Relaxed surfaces of Ca3Pd4As4 (Immm)

Miller indices refer to the conventional cell with roughly a = 14.5 Å, b = 6.9 Å, c = 4.3 Å. A slab's termination, or an adsorbate's site, needn't be the most stable one. Unless it was free, the lattice is the bulk crystal's, which may come from another functional.

A (100) slab (8 As, 6 Ca and 8 Pd atoms), relaxed in r2SCAN with the first 8 atoms held:
22
Lattice="4.2662 0 0 0 7.0224 0 0 0 27.2481" pbc="T T F"
As 0 3.511 11.414
Pd 2.133 2.108 12.035
Pd 2.133 4.914 12.035
Ca 0 0 12.76
As 2.133 1.32 14.488
Ca 0 3.511 14.488
As 2.133 5.703 14.488
Ca 0 0 16.217
Ca 2.133 0 7.611
As 0 2.231 7.559
As 0 4.791 7.559
Ca 2.133 3.511 9.133
Pd 0 1.408 9.969
Pd 0 5.615 9.969
As 2.133 0 10.613
Pd 2.133 2.087 16.942
Pd 2.133 4.936 16.942
As 0 3.511 17.55
As 2.133 0 18.615
Pd 0 1.399 18.814
Pd 0 5.623 18.814
Ca 2.133 3.511 19.646

A (411) slab (20 As, 15 Ca and 20 Pd atoms), relaxed in r2SCAN:
55
Lattice="8.2167 0 0 0.3217 10.0933 0 0 0 27.1356" pbc="T T F"
As 2.144 4.441 8.058
As 1.403 8.617 8.21
Ca 4.195 6.648 8.284
Ca 2.291 1.323 8.413
Pd 5.203 1.572 8.394
Pd 7.561 0.248 8.716
Ca 7.457 3.958 8.711
As 4.443 3.781 8.834
Pd 7.303 7.615 8.781
As 5.473 9.246 8.772
Pd 1.495 6.443 9.504
Pd 3.176 8.876 10.046
As 8.196 1.803 10.54
As 7.378 6.096 10.753
Ca 2.241 3.82 11.018
Pd 5.094 4.898 11.057
Pd 5.545 7.85 11.059
Ca 0.338 8.891 11.112
Ca 5.207 1.307 11.168
As 3.291 6.654 11.313
As 2.246 0.842 11.474
Pd 7.495 3.791 12.07
Pd 1.005 6.273 12.529
As 6.299 9.263 13.099
As 5.212 3.487 13.278
Ca 8.218 1.187 13.536
Pd 2.919 2.195 13.571
Pd 3.405 5.264 13.564
Ca 6.322 6.272 13.6
Ca 3.323 8.776 13.568
As 1.111 3.972 13.858
As 0.346 8.29 14.036
Pd 5.318 1.186 14.606
Pd 7.045 3.668 15.065
As 4.078 6.617 15.662
As 3.033 0.805 15.823
Ca 1.117 6.152 15.968
Ca 6.307 8.661 16.024
Pd 1.229 2.561 16.079
Ca 4.083 3.639 16.117
Pd 1.1 9.702 16.076
As 7.162 1.363 16.383
As 6.344 5.656 16.596
Pd 3.47 8.677 17.09
Pd 4.829 1.016 17.632
As 1.88 3.678 18.302
Ca 7.083 3.501 18.425
Pd 6.979 7.211 18.419
As 1.172 8.306 18.363
Pd 7.559 9.937 18.355
Pd 1.12 5.887 18.742
Ca 4.032 6.136 18.723
Ca 2.129 0.811 18.852
As 5.243 8.935 18.926
As 4.18 3.018 19.078
